Relaxed structures from a DFT study of the etch step (*O)3SiCl + HCl(g) → (*O)2SiCl2 + *OH (HCl breaking the Si-O back bond) on amorphous SiO2 with 4.1 OH per nm²

They can include metastable forms, forms that only their symmetry keeps from distorting, and reference structures, such as a clean host or a free molecule. Many lattices were held, and may come from another functional. Learned potentials proposed many of the starting structures, and made any amorphous part.

A slab (2 Cl, 12 H, 59 O and 29 Si atoms), relaxed in r2SCAN+rVV10 with the first 34 atoms held:
102
Lattice="12.0481 0 0 -0.1842 12.0409 0 0 0 25" pbc="T T F"
H 6.495 8.504 6
H 1.397 2.37 6.221
H 5.891 4.253 6.189
H 11.44 11.547 6.235
O 0.269 11.591 6.618
O 0.771 2.226 6.933
O 8.161 3.645 7.092
H 10.633 4.226 7.212
Si 6.606 3.958 7.436
Si 6.571 8.685 7.449
Si 0.771 0.764 7.654
O 7.192 10.182 7.744
H 2.94 4.14 7.884
Si 9.444 3.98 8.027
O 5.941 2.668 8.148
O 7.549 7.546 8.092
O 5.076 8.57 8.086
O 2.237 0.405 8.21
O 6.488 5.182 8.481
O 9.145 0.083 8.704
O 11.695 0.874 8.784
O 9.067 5.368 8.81
O 3.884 10.753 8.875
O 9.703 2.679 8.951
Si 7.654 6.183 8.968
Si 7.948 10.878 9.001
Si 3.326 0.06 9.347
Si 10.2 1.178 9.301
Si 4.285 9.267 9.312
O 8.806 9.659 9.647
O 2.968 8.441 9.835
O 6.863 11.426 10.101
O 5.329 9.28 10.562
O 2.308 11.819 10.685
Si 3.009 4.295 9.329
O 3.006 5.891 9.458
O 4.472 1.163 9.658
Si 5.357 2.516 9.664
O 4.38 3.749 9.99
O 1.8 3.588 10.148
O 7.298 6.458 10.514
Si 2.857 7.021 10.571
O 6.52 2.616 10.808
O 10.322 1.087 10.904
Si 9.189 9.467 11.217
O 1.413 6.798 11.279
O 11.715 3.269 11.528
O 10.668 10.007 11.496
O 4.143 7.027 11.569
Si 1.284 3.308 11.662
O 9.002 7.957 11.735
Si 7.086 11.48 11.708
O 9.024 3.161 11.784
Si 10.445 2.356 11.92
Si 4.974 8.393 11.919
Si 7.593 2.429 12.006
Si 7.661 7.063 11.96
Si 2.003 0.283 12.139
O 7.924 0.853 12.098
O 8.157 10.345 12.107
O 1.944 1.918 12.215
O 0.32 11.799 12.354
O 6.412 7.958 12.521
O 1.668 4.573 12.634
Si 1.168 6.124 12.737
O 5.83 11.29 12.704
Si 11.414 10.593 12.804
O 3.979 9.242 12.866
O 7.983 5.899 13.014
O 11.699 6.161 13.322
O 0.229 9.335 13.341
O 2.753 11.613 13.259
O 10.745 1.816 13.4
O 7.051 2.796 13.511
O 1.943 7.168 13.732
H 5.585 3.987 13.818
O 10.347 11.239 13.864
Si 3.37 10.276 13.959
Cl 4.667 4.835 14.165
H 7.831 10.075 14.203
Si 1.153 8.471 14.358
Si 5.952 11.274 14.36
Si 10.311 0.699 14.483
Si 8.509 5.783 14.548
O 9.181 4.296 14.649
O 6.222 0.752 14.886
O 8.785 1.096 14.87
Si 7.371 1.874 14.855
Si 11.27 6.533 14.866
O 9.697 6.862 14.858
O 2.278 9.497 14.88
O 7.186 10.37 14.855
O 4.561 10.711 14.941
H 9.841 4.202 15.348
H 6.443 5.82 15.386
O 0.105 7.8 15.409
O 7.336 6.124 15.594
O 11.264 0.745 15.787
O 11.551 5.247 15.839
H 11.219 1.509 16.364
Cl 7.117 2.966 16.532
H 0.225 5.327 16.468

A slab (2 Cl, 12 H, 59 O and 29 Si atoms), relaxed in r2SCAN+rVV10 with the first 34 atoms held:
102
Lattice="12.0481 0 0 -0.1842 12.0409 0 0 0 25" pbc="T T F"
H 6.495 8.504 6
H 1.397 2.37 6.221
H 5.891 4.253 6.189
H 11.44 11.547 6.235
O 0.269 11.591 6.618
O 0.771 2.226 6.933
O 8.161 3.645 7.092
H 10.633 4.226 7.212
Si 6.606 3.958 7.436
Si 6.571 8.685 7.449
Si 0.771 0.764 7.654
O 7.192 10.182 7.744
H 2.94 4.14 7.884
Si 9.444 3.98 8.027
O 5.941 2.668 8.148
O 7.549 7.546 8.092
O 5.076 8.57 8.086
O 2.237 0.405 8.21
O 6.488 5.182 8.481
O 9.145 0.083 8.704
O 11.695 0.874 8.784
O 9.067 5.368 8.81
O 3.884 10.753 8.875
O 9.703 2.679 8.951
Si 7.654 6.183 8.968
Si 7.948 10.878 9.001
Si 3.326 0.06 9.347
Si 10.2 1.178 9.301
Si 4.285 9.267 9.312
O 8.806 9.659 9.647
O 2.968 8.441 9.835
O 6.863 11.426 10.101
O 5.329 9.28 10.562
O 2.308 11.819 10.685
Si 2.949 4.27 9.354
O 2.982 5.868 9.497
Si 5.343 2.513 9.636
O 4.48 1.146 9.657
O 4.318 3.699 10.008
O 1.713 3.595 10.192
O 7.351 6.484 10.523
O 6.627 2.64 10.595
Si 2.869 7.023 10.591
O 10.261 1.028 10.905
Si 9.268 9.533 11.2
O 1.458 6.803 11.354
O 10.821 9.893 11.381
O 4.167 7.039 11.579
Si 1.275 3.26 11.732
Si 7.148 11.561 11.714
O 9.034 3.13 11.814
O 11.716 3.062 11.791
O 8.993 8.061 11.802
Si 4.993 8.41 11.923
Si 10.361 2.203 12.031
Si 7.508 2.57 11.952
Si 7.692 7.112 11.965
Si 2.056 0.29 12.148
O 8.397 10.592 12.063
O 7.694 0.995 12.22
O 2.046 1.914 12.243
O 0.359 11.807 12.308
O 6.428 7.973 12.518
O 1.677 4.54 12.677
Si 11.646 10.432 12.657
Si 1.22 6.099 12.797
O 5.982 11.132 12.758
O 4.022 9.248 12.902
O 7.994 5.934 13.022
O 0.634 9.251 13.035
H 6.652 4.241 13.095
O 6.703 3.28 13.161
O 11.743 6.198 13.347
O 2.801 11.624 13.273
O 10.388 1.481 13.474
O 2.04 7.07 13.84
O 10.661 10.857 13.883
Si 3.451 10.315 13.982
Si 1.302 8.466 14.293
O 9.466 4.289 14.38
H 7.912 9.623 14.359
Si 6.153 11.014 14.39
Si 10.72 0.315 14.534
Si 8.649 5.686 14.494
O 9.692 6.9 14.826
O 7.083 9.768 14.827
Si 11.288 6.651 14.862
O 2.367 9.513 14.911
O 4.653 10.791 14.946
O 6.927 0.344 15.041
H 9.862 3.948 15.188
O 0.056 0.754 15.257
O 0.081 8.002 15.268
O 9.518 0.214 15.615
O 7.505 5.7 15.637
H 6.99 4.896 15.749
H 0.388 0.213 15.978
O 11.604 5.482 15.95
Si 8.058 0.575 16.168
H 0.32 5.593 16.52
Cl 8.002 2.526 16.746
Cl 7.51 11.489 17.807

A slab (2 Cl, 12 H, 59 O and 29 Si atoms), relaxed in r2SCAN+rVV10 with the first 34 atoms held:
102
Lattice="12.0481 0 0 -0.1842 12.0409 0 0 0 25" pbc="T T F"
H 6.495 8.504 6
H 1.397 2.37 6.221
H 5.891 4.253 6.189
H 11.44 11.547 6.235
O 0.269 11.591 6.618
O 0.771 2.226 6.933
O 8.161 3.645 7.092
H 10.633 4.226 7.212
Si 6.606 3.958 7.436
Si 6.571 8.685 7.449
Si 0.771 0.764 7.654
O 7.192 10.182 7.744
H 2.94 4.14 7.884
Si 9.444 3.98 8.027
O 5.941 2.668 8.148
O 7.549 7.546 8.092
O 5.076 8.57 8.086
O 2.237 0.405 8.21
O 6.488 5.182 8.481
O 9.145 0.083 8.704
O 11.695 0.874 8.784
O 9.067 5.368 8.81
O 3.884 10.753 8.875
O 9.703 2.679 8.951
Si 7.654 6.183 8.968
Si 7.948 10.878 9.001
Si 3.326 0.06 9.347
Si 10.2 1.178 9.301
Si 4.285 9.267 9.312
O 8.806 9.659 9.647
O 2.968 8.441 9.835
O 6.863 11.426 10.101
O 5.329 9.28 10.562
O 2.308 11.819 10.685
Si 3.012 4.296 9.329
O 3.016 5.893 9.457
O 4.473 1.161 9.658
Si 5.36 2.515 9.665
O 4.38 3.746 9.99
O 1.801 3.598 10.151
O 7.297 6.468 10.511
Si 2.857 7.02 10.571
O 6.527 2.617 10.801
O 10.332 1.097 10.905
Si 9.184 9.469 11.219
O 1.411 6.792 11.273
O 11.722 3.28 11.538
O 10.656 10.022 11.499
O 4.14 7.025 11.577
Si 1.291 3.314 11.666
O 9.002 7.96 11.74
Si 7.088 11.492 11.704
O 9.027 3.168 11.778
Si 10.448 2.366 11.922
Si 4.975 8.392 11.919
Si 7.592 2.44 12.009
Si 7.664 7.06 11.961
Si 2 0.286 12.137
O 7.932 0.86 12.082
O 8.14 10.339 12.111
O 1.952 1.922 12.214
O 0.316 11.809 12.354
O 6.414 7.959 12.523
O 1.69 4.577 12.641
Si 1.168 6.125 12.736
O 5.829 11.309 12.703
Si 11.401 10.611 12.808
O 3.982 9.245 12.866
O 7.985 5.889 13.001
O 11.702 6.146 13.325
O 0.214 9.352 13.347
O 2.748 11.612 13.26
O 10.752 1.833 13.405
O 7.052 2.793 13.507
O 1.933 7.182 13.724
O 10.332 11.259 13.862
Si 3.358 10.271 13.957
H 7.754 10.057 14.096
Si 1.133 8.474 14.355
Si 5.927 11.302 14.352
Si 10.304 0.728 14.488
Si 8.505 5.709 14.528
O 9.178 4.228 14.632
O 8.754 1.065 14.838
Si 7.365 1.883 14.833
O 9.664 6.828 14.828
O 7.201 10.396 14.816
O 6.207 0.76 14.912
Si 11.242 6.527 14.863
O 2.265 9.496 14.879
O 4.555 10.707 14.937
H 9.918 4.153 15.253
O 0.08 7.795 15.396
O 7.291 5.986 15.551
O 11.24 0.933 15.787
O 11.453 5.25 15.857
H 6.886 5.215 15.961
H 0.263 5.074 16.247
H 8.297 10.517 16.224
H 11.027 0.355 16.53
Cl 7.123 2.93 16.56
Cl 9.164 10.566 17.204

A slab (2 Cl, 12 H, 59 O and 29 Si atoms), relaxed in r2SCAN+rVV10 with the first 34 atoms held:
102
Lattice="12.0481 0 0 -0.1842 12.0409 0 0 0 25" pbc="T T F"
H 6.495 8.504 6
H 1.397 2.37 6.221
H 5.891 4.253 6.189
H 11.44 11.547 6.235
O 0.269 11.591 6.618
O 0.771 2.226 6.933
O 8.161 3.645 7.092
H 10.633 4.226 7.212
Si 6.606 3.958 7.436
Si 6.571 8.685 7.449
Si 0.771 0.764 7.654
O 7.192 10.182 7.744
H 2.94 4.14 7.884
Si 9.444 3.98 8.027
O 5.941 2.668 8.148
O 7.549 7.546 8.092
O 5.076 8.57 8.086
O 2.237 0.405 8.21
O 6.488 5.182 8.481
O 9.145 0.083 8.704
O 11.695 0.874 8.784
O 9.067 5.368 8.81
O 3.884 10.753 8.875
O 9.703 2.679 8.951
Si 7.654 6.183 8.968
Si 7.948 10.878 9.001
Si 3.326 0.06 9.347
Si 10.2 1.178 9.301
Si 4.285 9.267 9.312
O 8.806 9.659 9.647
O 2.968 8.441 9.835
O 6.863 11.426 10.101
O 5.329 9.28 10.562
O 2.308 11.819 10.685
Si 3.013 4.295 9.329
O 3.012 5.892 9.458
O 4.473 1.162 9.658
Si 5.362 2.516 9.666
O 4.382 3.747 9.99
O 1.802 3.593 10.15
O 7.296 6.469 10.51
Si 2.855 7.02 10.571
O 6.527 2.615 10.802
O 10.337 1.098 10.904
Si 9.181 9.471 11.221
O 1.41 6.792 11.276
O 11.725 3.282 11.543
O 10.654 10.024 11.508
O 4.138 7.026 11.577
Si 1.294 3.313 11.667
O 8.999 7.963 11.742
Si 7.091 11.498 11.702
O 9.028 3.172 11.774
Si 10.447 2.37 11.918
Si 4.976 8.39 11.918
Si 7.594 2.442 12.013
Si 7.662 7.059 11.961
Si 2.002 0.285 12.138
O 7.943 0.863 12.075
O 8.144 10.348 12.115
O 1.951 1.919 12.216
O 0.318 11.806 12.363
O 6.413 7.956 12.523
O 1.698 4.575 12.639
Si 1.175 6.122 12.739
O 5.829 11.322 12.699
Si 11.403 10.608 12.815
O 3.985 9.246 12.866
O 7.99 5.886 12.996
O 11.712 6.137 13.338
O 2.751 11.611 13.261
O 10.744 1.829 13.401
O 0.212 9.347 13.355
O 7.061 2.787 13.509
O 1.941 7.183 13.722
O 10.338 11.257 13.881
Si 3.36 10.27 13.956
H 7.85 10.191 14.152
Si 5.919 11.314 14.347
Si 1.139 8.47 14.358
Si 10.29 0.733 14.485
Si 8.491 5.755 14.536
O 9.151 4.27 14.644
O 8.743 1.046 14.848
O 9.68 6.85 14.841
O 7.166 10.368 14.816
O 6.2 0.768 14.906
Si 7.358 1.895 14.853
Si 11.253 6.52 14.874
O 2.267 9.497 14.881
O 4.557 10.706 14.939
H 9.835 4.176 15.322
O 0.096 7.788 15.405
O 7.246 6.035 15.513
O 11.234 0.951 15.781
O 11.454 5.254 15.882
H 7.304 6.767 16.146
H 0.272 5.064 16.249
H 7.331 9.414 16.243
H 10.974 0.555 16.615
Cl 7.147 2.943 16.557
Cl 7.48 8.695 17.334

A slab (2 Cl, 12 H, 59 O and 29 Si atoms), relaxed in r2SCAN+rVV10 with the first 34 atoms held:
102
Lattice="12.0481 0 0 -0.1842 12.0409 0 0 0 25" pbc="T T F"
H 6.495 8.504 6
H 1.397 2.37 6.221
H 5.891 4.253 6.189
H 11.44 11.547 6.235
O 0.269 11.591 6.618
O 0.771 2.226 6.933
O 8.161 3.645 7.092
H 10.633 4.226 7.212
Si 6.606 3.958 7.436
Si 6.571 8.685 7.449
Si 0.771 0.764 7.654
O 7.192 10.182 7.744
H 2.94 4.14 7.884
Si 9.444 3.98 8.027
O 5.941 2.668 8.148
O 7.549 7.546 8.092
O 5.076 8.57 8.086
O 2.237 0.405 8.21
O 6.488 5.182 8.481
O 9.145 0.083 8.704
O 11.695 0.874 8.784
O 9.067 5.368 8.81
O 3.884 10.753 8.875
O 9.703 2.679 8.951
Si 7.654 6.183 8.968
Si 7.948 10.878 9.001
Si 3.326 0.06 9.347
Si 10.2 1.178 9.301
Si 4.285 9.267 9.312
O 8.806 9.659 9.647
O 2.968 8.441 9.835
O 6.863 11.426 10.101
O 5.329 9.28 10.562
O 2.308 11.819 10.685
Si 3.01 4.295 9.329
O 3.011 5.891 9.458
O 4.472 1.161 9.659
Si 5.361 2.516 9.666
O 4.379 3.745 9.99
O 1.799 3.595 10.153
O 7.3 6.468 10.512
Si 2.856 7.02 10.571
O 6.527 2.616 10.801
O 10.333 1.093 10.904
Si 9.18 9.473 11.222
O 1.412 6.795 11.277
O 10.653 10.028 11.507
O 11.722 3.271 11.55
O 4.139 7.026 11.577
Si 1.29 3.313 11.669
O 8.999 7.966 11.744
Si 7.089 11.501 11.702
O 9.028 3.17 11.775
Si 10.442 2.361 11.924
Si 4.977 8.39 11.918
Si 7.591 2.446 12.015
Si 7.664 7.058 11.963
Si 2.004 0.288 12.136
O 7.936 0.865 12.08
O 8.146 10.354 12.116
O 1.955 1.921 12.217
O 0.319 11.811 12.366
O 6.414 7.957 12.523
O 1.689 4.577 12.641
Si 1.17 6.124 12.739
O 5.826 11.319 12.696
Si 11.406 10.608 12.812
O 3.984 9.245 12.865
O 7.992 5.891 13.004
O 11.702 6.157 13.323
O 0.225 9.351 13.344
O 2.747 11.614 13.265
O 10.732 1.812 13.404
O 7.058 2.8 13.507
O 1.94 7.18 13.726
O 10.361 11.249 13.9
Si 3.364 10.271 13.955
H 7.852 10.194 14.152
Si 5.922 11.32 14.344
Si 1.143 8.472 14.354
Si 10.28 0.723 14.504
Si 8.493 5.768 14.545
O 9.159 4.285 14.654
O 9.683 6.865 14.838
O 7.169 10.377 14.814
O 6.199 0.776 14.896
O 8.744 1.074 14.854
Si 7.353 1.91 14.854
Si 11.255 6.532 14.864
O 2.268 9.502 14.882
O 4.558 10.711 14.937
H 9.798 4.167 15.37
O 0.092 7.805 15.403
O 7.256 6.048 15.53
O 11.515 5.253 15.842
O 11.107 0.903 15.88
H 11.917 0.409 16.013
H 7.302 6.797 16.144
H 7.327 9.444 16.251
Cl 7.117 2.964 16.549
H 0.195 5.291 16.466
Cl 7.443 8.717 17.34

A slab (2 Cl, 12 H, 59 O and 29 Si atoms), relaxed in r2SCAN+rVV10 with the first 34 atoms held:
102
Lattice="12.0481 0 0 -0.1842 12.0409 0 0 0 25" pbc="T T F"
H 6.495 8.504 6
H 1.397 2.37 6.221
H 5.891 4.253 6.189
H 11.44 11.547 6.235
O 0.269 11.591 6.618
O 0.771 2.226 6.933
O 8.161 3.645 7.092
H 10.633 4.226 7.212
Si 6.606 3.958 7.436
Si 6.571 8.685 7.449
Si 0.771 0.764 7.654
O 7.192 10.182 7.744
H 2.94 4.14 7.884
Si 9.444 3.98 8.027
O 5.941 2.668 8.148
O 7.549 7.546 8.092
O 5.076 8.57 8.086
O 2.237 0.405 8.21
O 6.488 5.182 8.481
O 9.145 0.083 8.704
O 11.695 0.874 8.784
O 9.067 5.368 8.81
O 3.884 10.753 8.875
O 9.703 2.679 8.951
Si 7.654 6.183 8.968
Si 7.948 10.878 9.001
Si 3.326 0.06 9.347
Si 10.2 1.178 9.301
Si 4.285 9.267 9.312
O 8.806 9.659 9.647
O 2.968 8.441 9.835
O 6.863 11.426 10.101
O 5.329 9.28 10.562
O 2.308 11.819 10.685
Si 3.009 4.299 9.329
O 3.016 5.895 9.462
O 4.474 1.161 9.657
Si 5.358 2.516 9.665
O 4.376 3.745 9.99
O 1.793 3.605 10.148
O 7.3 6.463 10.513
Si 2.858 7.022 10.576
O 6.522 2.616 10.804
O 10.332 1.096 10.904
Si 9.187 9.469 11.218
O 1.415 6.797 11.283
O 11.717 3.284 11.545
O 10.667 10.01 11.492
O 4.139 7.032 11.584
Si 1.287 3.317 11.665
O 9.003 7.96 11.74
Si 7.093 11.491 11.705
O 9.025 3.173 11.765
Si 10.443 2.368 11.917
Si 4.978 8.397 11.923
Si 7.594 2.442 12.006
Si 7.665 7.063 11.961
Si 1.998 0.289 12.135
O 7.934 0.863 12.088
O 8.155 10.349 12.107
O 1.943 1.921 12.198
O 0.313 11.81 12.354
O 6.415 7.957 12.521
O 1.687 4.577 12.642
Si 1.172 6.124 12.744
O 5.835 11.311 12.705
Si 11.409 10.601 12.8
O 3.995 9.25 12.879
O 7.985 5.895 13.009
O 11.698 6.151 13.322
O 0.229 9.348 13.34
O 2.745 11.612 13.253
O 10.725 1.825 13.401
O 7.08 2.801 13.513
O 1.933 7.178 13.738
O 10.332 11.237 13.856
Si 3.363 10.283 13.96
H 7.847 10.119 14.221
Si 1.144 8.48 14.36
Si 5.947 11.286 14.356
Si 10.309 0.698 14.479
Si 8.518 5.744 14.534
O 9.21 4.267 14.631
Si 7.384 1.886 14.835
O 9.678 6.859 14.835
O 6.21 0.772 14.896
O 8.778 1.072 14.88
Si 11.256 6.543 14.854
O 2.274 9.501 14.884
O 7.175 10.383 14.86
O 4.549 10.747 14.941
H 4.379 1.629 15.311
Cl 3.384 2.448 15.346
H 9.904 4.202 15.301
O 0.082 7.813 15.403
O 7.342 6.037 15.596
O 11.279 0.731 15.769
H 6.707 5.337 15.768
O 11.554 5.254 15.823
H 11.389 1.549 16.257
Cl 7.127 2.953 16.544
H 0.029 5.417 16.612

A slab (1 Cl, 11 H, 59 O and 29 Si atoms), relaxed in r2SCAN+rVV10 with the first 34 atoms held:
100
Lattice="12.0481 0 0 -0.1842 12.0409 0 0 0 25" pbc="T T F"
H 6.495 8.504 6
H 1.397 2.37 6.221
H 5.891 4.253 6.189
H 11.44 11.547 6.235
O 0.269 11.591 6.618
O 0.771 2.226 6.933
O 8.161 3.645 7.092
H 10.633 4.226 7.212
Si 6.606 3.958 7.436
Si 6.571 8.685 7.449
Si 0.771 0.764 7.654
O 7.192 10.182 7.744
H 2.94 4.14 7.884
Si 9.444 3.98 8.027
O 5.941 2.668 8.148
O 7.549 7.546 8.092
O 5.076 8.57 8.086
O 2.237 0.405 8.21
O 6.488 5.182 8.481
O 9.145 0.083 8.704
O 11.695 0.874 8.784
O 9.067 5.368 8.81
O 3.884 10.753 8.875
O 9.703 2.679 8.951
Si 7.654 6.183 8.968
Si 7.948 10.878 9.001
Si 3.326 0.06 9.347
Si 10.2 1.178 9.301
Si 4.285 9.267 9.312
O 8.806 9.659 9.647
O 2.968 8.441 9.835
O 6.863 11.426 10.101
O 5.329 9.28 10.562
O 2.308 11.819 10.685
Si 3.012 4.296 9.329
O 3.011 5.892 9.459
O 4.471 1.163 9.658
Si 5.36 2.516 9.665
O 4.38 3.747 9.99
O 1.801 3.595 10.151
O 7.302 6.465 10.513
Si 2.858 7.021 10.572
O 6.525 2.618 10.801
O 10.335 1.097 10.905
Si 9.184 9.471 11.219
O 1.412 6.797 11.278
O 11.723 3.282 11.542
O 10.661 10.02 11.496
O 4.14 7.026 11.578
Si 1.292 3.313 11.666
O 9.004 7.962 11.741
Si 7.086 11.488 11.706
O 9.027 3.169 11.77
Si 10.446 2.369 11.917
Si 4.976 8.394 11.921
Si 7.593 2.44 12.007
Si 7.666 7.062 11.963
Si 2.001 0.286 12.137
O 7.93 0.86 12.083
O 8.153 10.35 12.109
O 1.951 1.921 12.216
O 0.315 11.81 12.355
O 6.414 7.956 12.521
O 1.693 4.576 12.642
Si 1.173 6.125 12.738
O 5.828 11.299 12.703
Si 11.406 10.606 12.803
O 3.978 9.243 12.866
O 7.991 5.896 13.008
O 11.707 6.144 13.33
O 0.222 9.348 13.341
O 2.744 11.611 13.261
O 10.744 1.83 13.4
O 7.067 2.798 13.508
O 1.938 7.178 13.73
O 10.342 11.247 13.873
Si 3.363 10.274 13.958
H 7.842 10.121 14.206
Si 1.14 8.474 14.353
Si 5.942 11.28 14.358
Si 10.301 0.722 14.477
Si 8.514 5.712 14.534
O 9.192 4.232 14.625
Si 7.362 1.871 14.825
O 9.674 6.829 14.844
O 6.202 0.758 14.886
O 8.76 1.058 14.855
Si 11.251 6.527 14.867
O 2.265 9.5 14.881
O 7.175 10.373 14.855
O 4.553 10.712 14.94
H 9.922 4.154 15.257
O 0.084 7.802 15.396
O 7.312 5.983 15.573
O 11.258 0.939 15.764
H 6.865 5.208 15.926
O 11.469 5.256 15.869
H 0.299 5.044 16.193
H 11.164 0.349 16.515
Cl 7.117 2.925 16.551
